Relaxed structures from a DFT study of HI adsorbed on hydroxylated anatase TiO2(001), with 4.7 terminal OH per nm²

They can include metastable forms and reference structures, such as a clean host or a free molecule. Learned potentials proposed many of the starting structures, and made any amorphous part.

A slab (H13IO78Ti36), relaxed in r2SCAN+rVV10 with the first 63 atoms held:
128
Lattice="11.3252 0 0 0 11.3252 0 0 0 29" pbc="T T F"
H 8.209 0.358 5
H 1.219 0.565 5.51
H 5.074 3.08 5.616
O 7.602 0.597 5.709
H 11.316 2.146 5.725
O 0.296 0.587 5.818
O 3.492 0.589 5.821
H 3.692 1.567 5.768
H 7.426 2.144 5.76
O 11.254 3.138 5.788
O 4.137 3.077 5.883
O 7.269 3.125 5.881
O 0.017 5.879 6.621
O 3.733 5.895 6.627
O 7.56 5.909 6.598
O 11.28 9.149 6.622
O 3.805 9.166 6.598
O 7.571 9.197 6.658
Ti 11.31 4.165 7.205
Ti 3.755 10.856 7.22
Ti 7.536 10.867 7.233
Ti 3.772 4.221 7.28
Ti 7.527 4.213 7.252
Ti 11.322 10.812 7.269
Ti -0.001 7.499 7.414
Ti 3.772 7.538 7.405
Ti 7.549 7.511 7.417
O 9.453 11.131 7.65
O 5.666 11.151 7.643
O 1.909 3.917 7.657
O 9.411 4.004 7.693
O 5.644 4.198 7.778
O 5.663 7.532 7.775
O 9.434 7.519 7.785
O 1.884 7.566 7.78
O 1.871 10.9 7.752
O 3.765 3.738 9.233
O 7.541 3.722 9.218
O 11.323 3.737 9.187
O 7.551 11.246 9.197
O 11.315 11.25 9.237
O 3.781 11.277 9.204
O 3.774 7.502 9.328
O 7.546 7.479 9.333
O 11.324 7.494 9.337
Ti 1.874 3.714 9.639
Ti 9.431 3.734 9.633
Ti 5.655 11.305 9.639
Ti 9.438 11.298 9.65
Ti 5.659 3.75 9.663
Ti 1.887 7.501 9.727
Ti 5.658 7.518 9.728
Ti 9.437 7.51 9.728
Ti 1.89 11.271 9.658
O 1.877 1.839 10.058
O 5.665 1.846 10.059
O 9.434 1.844 10.06
O 1.883 5.615 10.093
O 5.657 5.631 10.125
O 9.435 5.617 10.103
O 1.894 9.389 10.119
O 5.66 9.404 10.093
O 9.427 9.398 10.096
O 5.673 11.294 11.629
O 9.436 11.29 11.631
O 1.895 3.717 11.672
O 5.653 3.724 11.687
O 9.421 3.721 11.681
O 1.872 7.507 11.678
O 5.66 7.519 11.693
O 9.437 7.51 11.685
O 1.873 11.287 11.652
Ti 1.87 9.409 12.038
Ti 5.666 9.418 12.027
Ti 9.438 9.411 12.031
Ti 1.867 1.854 12.101
Ti 5.682 1.854 12.089
Ti 9.44 1.855 12.098
Ti 1.867 5.605 12.103
Ti 5.662 5.604 12.118
Ti 9.432 5.596 12.124
O 3.77 9.39 12.424
O 7.549 9.379 12.426
O 11.319 9.384 12.439
O 3.778 1.77 12.518
O 7.547 1.805 12.526
O 11.324 1.824 12.528
O 3.769 5.619 12.528
O 11.319 5.586 12.542
O 7.534 5.609 12.562
O 1.891 5.976 14.018
O 1.888 9.443 13.991
O 5.658 9.474 13.976
O 9.43 9.468 13.985
O 9.428 1.648 14.053
O 1.9 1.718 14.075
O 5.664 1.726 14.063
O 5.625 5.825 14.089
O 9.436 5.899 14.051
Ti 3.77 9.421 14.324
Ti 7.549 9.404 14.342
Ti 11.319 9.422 14.366
Ti 3.78 1.434 14.458
Ti 7.547 1.426 14.526
Ti 11.311 1.438 14.537
Ti 3.767 6.094 14.471
Ti 7.547 6.06 14.54
Ti 11.319 6.094 14.523
O 3.789 7.776 15.09
O 7.523 7.789 15.118
O 11.312 7.804 15.149
O 0.019 11.089 15.132
O 3.775 11.114 15.069
O 7.538 11.094 15.114
O 0.108 5.035 15.91
O 3.551 4.952 15.92
O 7.559 5.022 15.938
O 7.576 2.454 16.049
O 11.268 2.488 15.995
H 3.833 3.495 16.045
H 11.32 4.041 16.012
O 3.865 2.472 16.067
H 7.568 4.036 16.079
H 2.703 5.037 16.387
H 0.474 2.222 16.825
H 7.848 2.082 16.895
H 3.282 2.177 16.897
I 1.923 1.751 18.468

A slab (H13IO78Ti36), relaxed in r2SCAN+rVV10 with the first 63 atoms held:
128
Lattice="11.3252 0 0 0 11.3252 0 0 0 29" pbc="T T F"
H 8.209 0.358 5
H 1.219 0.565 5.51
H 5.074 3.08 5.616
O 7.602 0.597 5.709
H 11.316 2.146 5.725
O 0.296 0.587 5.818
O 3.492 0.589 5.821
H 3.692 1.567 5.768
H 7.426 2.144 5.76
O 11.254 3.138 5.788
O 4.137 3.077 5.883
O 7.269 3.125 5.881
O 0.017 5.879 6.621
O 3.733 5.895 6.627
O 7.56 5.909 6.598
O 11.28 9.149 6.622
O 3.805 9.166 6.598
O 7.571 9.197 6.658
Ti 11.31 4.165 7.205
Ti 3.755 10.856 7.22
Ti 7.536 10.867 7.233
Ti 3.772 4.221 7.28
Ti 7.527 4.213 7.252
Ti 11.322 10.812 7.269
Ti -0.001 7.499 7.414
Ti 3.772 7.538 7.405
Ti 7.549 7.511 7.417
O 9.453 11.131 7.65
O 5.666 11.151 7.643
O 1.909 3.917 7.657
O 9.411 4.004 7.693
O 5.644 4.198 7.778
O 5.663 7.532 7.775
O 9.434 7.519 7.785
O 1.884 7.566 7.78
O 1.871 10.9 7.752
O 3.765 3.738 9.233
O 7.541 3.722 9.218
O 11.323 3.737 9.187
O 7.551 11.246 9.197
O 11.315 11.25 9.237
O 3.781 11.277 9.204
O 3.774 7.502 9.328
O 7.546 7.479 9.333
O 11.324 7.494 9.337
Ti 1.874 3.714 9.639
Ti 9.431 3.734 9.633
Ti 5.655 11.305 9.639
Ti 9.438 11.298 9.65
Ti 5.659 3.75 9.663
Ti 1.887 7.501 9.727
Ti 5.658 7.518 9.728
Ti 9.437 7.51 9.728
Ti 1.89 11.271 9.658
O 1.877 1.839 10.058
O 5.665 1.846 10.059
O 9.434 1.844 10.06
O 1.883 5.615 10.093
O 5.657 5.631 10.125
O 9.435 5.617 10.103
O 1.894 9.389 10.119
O 5.66 9.404 10.093
O 9.427 9.398 10.096
O 5.646 11.287 11.607
O 9.444 11.295 11.638
O 1.871 3.721 11.672
O 5.67 3.721 11.693
O 9.429 3.723 11.679
O 1.886 7.512 11.671
O 5.656 7.516 11.699
O 9.432 7.508 11.686
O 1.882 11.294 11.656
Ti 1.884 9.413 12.04
Ti 5.655 9.409 12.031
Ti 9.433 9.414 12.029
Ti 5.651 1.831 12.078
Ti 1.884 1.86 12.107
Ti 9.437 1.866 12.097
Ti 1.879 5.611 12.097
Ti 5.665 5.59 12.126
Ti 9.435 5.602 12.127
O 3.769 9.411 12.436
O 7.545 9.402 12.42
O 11.322 9.382 12.429
O 3.764 1.841 12.531
O 7.554 1.8 12.504
O 3.775 5.611 12.529
O 11.322 5.595 12.541
O 11.315 1.813 12.553
O 7.541 5.617 12.575
O 5.671 1.455 13.977
O 1.894 6.038 13.99
O 1.88 9.431 13.995
O 9.433 9.423 13.973
O 5.661 9.474 13.979
O 1.886 1.711 14.091
O 9.408 1.719 14.1
O 5.63 5.79 14.111
O 9.452 5.871 14.067
Ti 7.545 9.393 14.34
Ti 11.318 9.406 14.347
Ti 3.772 9.435 14.356
Ti 0.004 1.44 14.528
Ti 3.787 1.424 14.517
Ti 7.542 1.38 14.463
Ti 0.01 6.092 14.514
Ti 3.768 6.101 14.482
Ti 7.556 6.048 14.553
O 3.807 7.781 15.116
O 7.526 7.768 15.121
O 11.306 7.796 15.148
O 7.595 11.056 15.121
O 11.297 11.097 15.101
O 3.741 11.067 15.158
O 4.097 2.499 15.9
O 7.16 2.461 15.943
O 0.239 5.023 15.9
O 3.423 4.973 15.9
O 11.311 2.486 16.038
H 3.869 3.473 15.973
H 0.102 4.038 16.024
O 7.606 5.03 15.982
H 6.203 2.482 16.145
H 7.52 4.047 16.055
H 2.492 4.978 16.186
H 10.857 2.15 16.834
H 8.1 1.764 17.411
I 9.16 1.128 18.496

A slab (H13IO78Ti36), relaxed in r2SCAN+rVV10 with the first 63 atoms held:
128
Lattice="11.3252 0 0 0 11.3252 0 0 0 29" pbc="T T F"
H 8.209 0.358 5
H 1.219 0.565 5.51
H 5.074 3.08 5.616
O 7.602 0.597 5.709
H 11.316 2.146 5.725
O 0.296 0.587 5.818
O 3.492 0.589 5.821
H 3.692 1.567 5.768
H 7.426 2.144 5.76
O 11.254 3.138 5.788
O 4.137 3.077 5.883
O 7.269 3.125 5.881
O 0.017 5.879 6.621
O 3.733 5.895 6.627
O 7.56 5.909 6.598
O 11.28 9.149 6.622
O 3.805 9.166 6.598
O 7.571 9.197 6.658
Ti 11.31 4.165 7.205
Ti 3.755 10.856 7.22
Ti 7.536 10.867 7.233
Ti 3.772 4.221 7.28
Ti 7.527 4.213 7.252
Ti 11.322 10.812 7.269
Ti -0.001 7.499 7.414
Ti 3.772 7.538 7.405
Ti 7.549 7.511 7.417
O 9.453 11.131 7.65
O 5.666 11.151 7.643
O 1.909 3.917 7.657
O 9.411 4.004 7.693
O 5.644 4.198 7.778
O 5.663 7.532 7.775
O 9.434 7.519 7.785
O 1.884 7.566 7.78
O 1.871 10.9 7.752
O 3.765 3.738 9.233
O 7.541 3.722 9.218
O 11.323 3.737 9.187
O 7.551 11.246 9.197
O 11.315 11.25 9.237
O 3.781 11.277 9.204
O 3.774 7.502 9.328
O 7.546 7.479 9.333
O 11.324 7.494 9.337
Ti 1.874 3.714 9.639
Ti 9.431 3.734 9.633
Ti 5.655 11.305 9.639
Ti 9.438 11.298 9.65
Ti 5.659 3.75 9.663
Ti 1.887 7.501 9.727
Ti 5.658 7.518 9.728
Ti 9.437 7.51 9.728
Ti 1.89 11.271 9.658
O 1.877 1.839 10.058
O 5.665 1.846 10.059
O 9.434 1.844 10.06
O 1.883 5.615 10.093
O 5.657 5.631 10.125
O 9.435 5.617 10.103
O 1.894 9.389 10.119
O 5.66 9.404 10.093
O 9.427 9.398 10.096
O 5.643 11.285 11.601
O 9.438 11.296 11.637
O 1.868 3.722 11.672
O 5.669 3.722 11.694
O 9.431 3.725 11.68
O 1.889 7.512 11.671
O 5.66 7.516 11.7
O 9.429 7.509 11.687
O 1.883 11.295 11.656
Ti 1.884 9.413 12.04
Ti 5.654 9.408 12.032
Ti 9.43 9.415 12.029
Ti 5.647 1.825 12.077
Ti 1.88 1.86 12.107
Ti 9.431 1.864 12.098
Ti 1.884 5.612 12.097
Ti 5.668 5.586 12.125
Ti 9.439 5.601 12.126
O 3.769 9.415 12.438
O 7.542 9.417 12.424
O 11.32 9.389 12.427
O 7.548 1.815 12.508
O 3.759 1.851 12.53
O 0 5.603 12.539
O 3.782 5.613 12.532
O 11.312 1.812 12.552
O 7.544 5.621 12.577
O 5.66 1.388 13.958
O 1.9 6.038 13.989
O 1.878 9.42 13.993
O 9.431 9.419 13.973
O 5.66 9.463 13.983
O 1.88 1.7 14.091
O 9.407 1.699 14.095
O 5.64 5.777 14.121
O 9.455 5.87 14.069
Ti 7.543 9.401 14.346
Ti 11.317 9.41 14.344
Ti 3.77 9.429 14.359
Ti 3.785 1.41 14.508
Ti 7.532 1.377 14.466
Ti 11.323 1.437 14.524
Ti 0.017 6.103 14.51
Ti 3.774 6.096 14.486
Ti 7.562 6.053 14.552
O 3.809 7.773 15.119
O 7.533 7.761 15.123
O 7.591 11.046 15.141
O 11.292 11.092 15.106
O 11.304 7.801 15.151
O 3.727 11.055 15.164
O 7.126 2.524 15.847
O 4.107 2.501 15.873
O 0.252 5.047 15.905
O 3.426 4.97 15.906
O 11.3 2.512 16.011
H 3.867 3.471 15.957
H 7.459 4.033 15.967
H 0.15 4.053 15.983
O 7.634 5.021 15.998
H 6.183 2.499 16.106
H 2.501 4.99 16.207
H 10.72 2.396 16.784
H 8.72 4.584 17.547
I 9.394 3.7 18.751

A slab (H13IO78Ti36), relaxed in r2SCAN+rVV10 with the first 63 atoms held:
128
Lattice="11.3252 0 0 0 11.3252 0 0 0 29" pbc="T T F"
H 8.209 0.358 5
H 1.219 0.565 5.51
H 5.074 3.08 5.616
O 7.602 0.597 5.709
H 11.316 2.146 5.725
O 0.296 0.587 5.818
O 3.492 0.589 5.821
H 3.692 1.567 5.768
H 7.426 2.144 5.76
O 11.254 3.138 5.788
O 4.137 3.077 5.883
O 7.269 3.125 5.881
O 0.017 5.879 6.621
O 3.733 5.895 6.627
O 7.56 5.909 6.598
O 11.28 9.149 6.622
O 3.805 9.166 6.598
O 7.571 9.197 6.658
Ti 11.31 4.165 7.205
Ti 3.755 10.856 7.22
Ti 7.536 10.867 7.233
Ti 3.772 4.221 7.28
Ti 7.527 4.213 7.252
Ti 11.322 10.812 7.269
Ti -0.001 7.499 7.414
Ti 3.772 7.538 7.405
Ti 7.549 7.511 7.417
O 9.453 11.131 7.65
O 5.666 11.151 7.643
O 1.909 3.917 7.657
O 9.411 4.004 7.693
O 5.644 4.198 7.778
O 5.663 7.532 7.775
O 9.434 7.519 7.785
O 1.884 7.566 7.78
O 1.871 10.9 7.752
O 3.765 3.738 9.233
O 7.541 3.722 9.218
O 11.323 3.737 9.187
O 7.551 11.246 9.197
O 11.315 11.25 9.237
O 3.781 11.277 9.204
O 3.774 7.502 9.328
O 7.546 7.479 9.333
O 11.324 7.494 9.337
Ti 1.874 3.714 9.639
Ti 9.431 3.734 9.633
Ti 5.655 11.305 9.639
Ti 9.438 11.298 9.65
Ti 5.659 3.75 9.663
Ti 1.887 7.501 9.727
Ti 5.658 7.518 9.728
Ti 9.437 7.51 9.728
Ti 1.89 11.271 9.658
O 1.877 1.839 10.058
O 5.665 1.846 10.059
O 9.434 1.844 10.06
O 1.883 5.615 10.093
O 5.657 5.631 10.125
O 9.435 5.617 10.103
O 1.894 9.389 10.119
O 5.66 9.404 10.093
O 9.427 9.398 10.096
O 5.673 11.294 11.63
O 9.437 11.29 11.63
O 1.895 3.717 11.672
O 5.652 3.724 11.687
O 9.422 3.721 11.682
O 1.873 7.507 11.678
O 5.66 7.519 11.693
O 9.438 7.51 11.685
O 1.874 11.288 11.652
Ti 1.871 9.409 12.038
Ti 5.667 9.419 12.027
Ti 9.439 9.41 12.031
Ti 1.868 1.854 12.101
Ti 5.682 1.855 12.089
Ti 9.44 1.854 12.098
Ti 1.867 5.604 12.104
Ti 5.662 5.605 12.118
Ti 9.431 5.596 12.124
O 3.771 9.39 12.424
O 7.55 9.38 12.426
O 11.32 9.385 12.439
O 0 1.824 12.528
O 3.779 1.77 12.52
O 7.547 1.804 12.524
O 3.769 5.619 12.528
O 11.319 5.586 12.542
O 7.534 5.609 12.562
O 9.429 1.64 14.05
O 1.891 5.97 14.02
O 1.889 9.444 13.991
O 5.659 9.475 13.976
O 9.431 9.467 13.985
O 1.9 1.721 14.077
O 5.666 1.734 14.067
O 5.626 5.83 14.087
O 9.435 5.901 14.05
Ti 3.77 9.422 14.324
Ti 7.55 9.406 14.343
Ti 11.32 9.421 14.366
Ti 3.78 1.437 14.46
Ti 7.547 1.427 14.523
Ti 11.311 1.437 14.536
Ti 3.768 6.095 14.472
Ti 7.547 6.063 14.54
Ti 11.318 6.094 14.523
O 3.787 7.778 15.09
O 7.524 7.791 15.12
O 11.314 7.804 15.148
O 0.02 11.088 15.134
O 3.775 11.116 15.068
O 7.54 11.094 15.113
O 0.098 5.035 15.911
O 3.567 4.957 15.927
O 7.553 5.025 15.938
O 7.597 2.459 16.043
O 11.254 2.486 15.994
H 3.841 3.5 16.045
H 11.31 4.042 16.011
O 3.865 2.476 16.067
H 7.565 4.038 16.072
H 2.732 5.048 16.414
H 0.464 2.23 16.825
H 7.989 2.117 16.856
H 3.278 2.19 16.898
I 1.912 1.801 18.475

A slab (H13IO78Ti36), relaxed in r2SCAN+rVV10 with the first 63 atoms held:
128
Lattice="11.3252 0 0 0 11.3252 0 0 0 29" pbc="T T F"
H 8.209 0.358 5
H 1.219 0.565 5.51
H 5.074 3.08 5.616
O 7.602 0.597 5.709
H 11.316 2.146 5.725
O 0.296 0.587 5.818
O 3.492 0.589 5.821
H 3.692 1.567 5.768
H 7.426 2.144 5.76
O 11.254 3.138 5.788
O 4.137 3.077 5.883
O 7.269 3.125 5.881
O 0.017 5.879 6.621
O 3.733 5.895 6.627
O 7.56 5.909 6.598
O 11.28 9.149 6.622
O 3.805 9.166 6.598
O 7.571 9.197 6.658
Ti 11.31 4.165 7.205
Ti 3.755 10.856 7.22
Ti 7.536 10.867 7.233
Ti 3.772 4.221 7.28
Ti 7.527 4.213 7.252
Ti 11.322 10.812 7.269
Ti -0.001 7.499 7.414
Ti 3.772 7.538 7.405
Ti 7.549 7.511 7.417
O 9.453 11.131 7.65
O 5.666 11.151 7.643
O 1.909 3.917 7.657
O 9.411 4.004 7.693
O 5.644 4.198 7.778
O 5.663 7.532 7.775
O 9.434 7.519 7.785
O 1.884 7.566 7.78
O 1.871 10.9 7.752
O 3.765 3.738 9.233
O 7.541 3.722 9.218
O 11.323 3.737 9.187
O 7.551 11.246 9.197
O 11.315 11.25 9.237
O 3.781 11.277 9.204
O 3.774 7.502 9.328
O 7.546 7.479 9.333
O 11.324 7.494 9.337
Ti 1.874 3.714 9.639
Ti 9.431 3.734 9.633
Ti 5.655 11.305 9.639
Ti 9.438 11.298 9.65
Ti 5.659 3.75 9.663
Ti 1.887 7.501 9.727
Ti 5.658 7.518 9.728
Ti 9.437 7.51 9.728
Ti 1.89 11.271 9.658
O 1.877 1.839 10.058
O 5.665 1.846 10.059
O 9.434 1.844 10.06
O 1.883 5.615 10.093
O 5.657 5.631 10.125
O 9.435 5.617 10.103
O 1.894 9.389 10.119
O 5.66 9.404 10.093
O 9.427 9.398 10.096
O 1.929 3.718 11.641
O 1.908 11.3 11.649
O 5.642 11.283 11.615
O 9.406 11.301 11.632
O 5.657 3.729 11.692
O 9.384 3.722 11.659
O 1.862 7.502 11.707
O 5.659 7.526 11.693
O 9.46 7.509 11.702
Ti 5.656 9.411 12.046
Ti 1.938 1.847 12.059
Ti 5.644 1.836 12.063
Ti 9.361 1.856 12.061
Ti 1.905 5.585 12.096
Ti 5.674 5.606 12.116
Ti 9.428 5.594 12.112
Ti 1.817 9.402 12.066
Ti 9.487 9.411 12.054
O 7.551 9.406 12.445
O 11.316 9.497 12.433
O 3.772 1.807 12.505
O 7.522 1.777 12.468
O 11.314 1.828 12.45
O 0.011 5.561 12.47
O 3.787 5.68 12.521
O 7.543 5.667 12.544
O 3.755 9.421 12.45
O 5.661 1.567 13.991
O 5.651 9.421 14.008
O 1.851 9.5 14.027
O 9.456 9.468 14.012
O 9.362 1.846 14.054
O 1.903 1.89 14.062
O 1.918 5.586 14.077
O 9.445 5.641 14.07
O 5.653 5.754 14.102
Ti 0.023 1.764 14.307
Ti 3.745 9.443 14.332
Ti 7.558 9.398 14.336
Ti 0.032 5.867 14.42
Ti 7.532 1.418 14.471
Ti 3.79 1.47 14.518
Ti 3.789 6.039 14.502
Ti 7.566 6.019 14.549
O 0.04 7.578 14.517
Ti 11.308 9.546 14.524
O 11.299 0.054 14.858
O 3.697 7.724 15.03
O 11.13 3.58 15.058
O 7.59 7.737 15.081
O 3.744 11.102 15.103
O 7.562 11.081 15.089
H 10.172 3.653 15.185
O 4.01 2.495 15.948
O 7.234 2.497 15.945
O 7.623 5.048 16.026
H 3.917 3.485 16.057
H 7.506 4.061 16.08
O 3.79 5.054 16.079
H 6.318 2.446 16.266
O 0.06 5.883 16.517
H 3.212 5.35 16.791
H 11.232 6.779 16.916
H 10.994 5.199 17.069
I 11.203 9.178 17.255
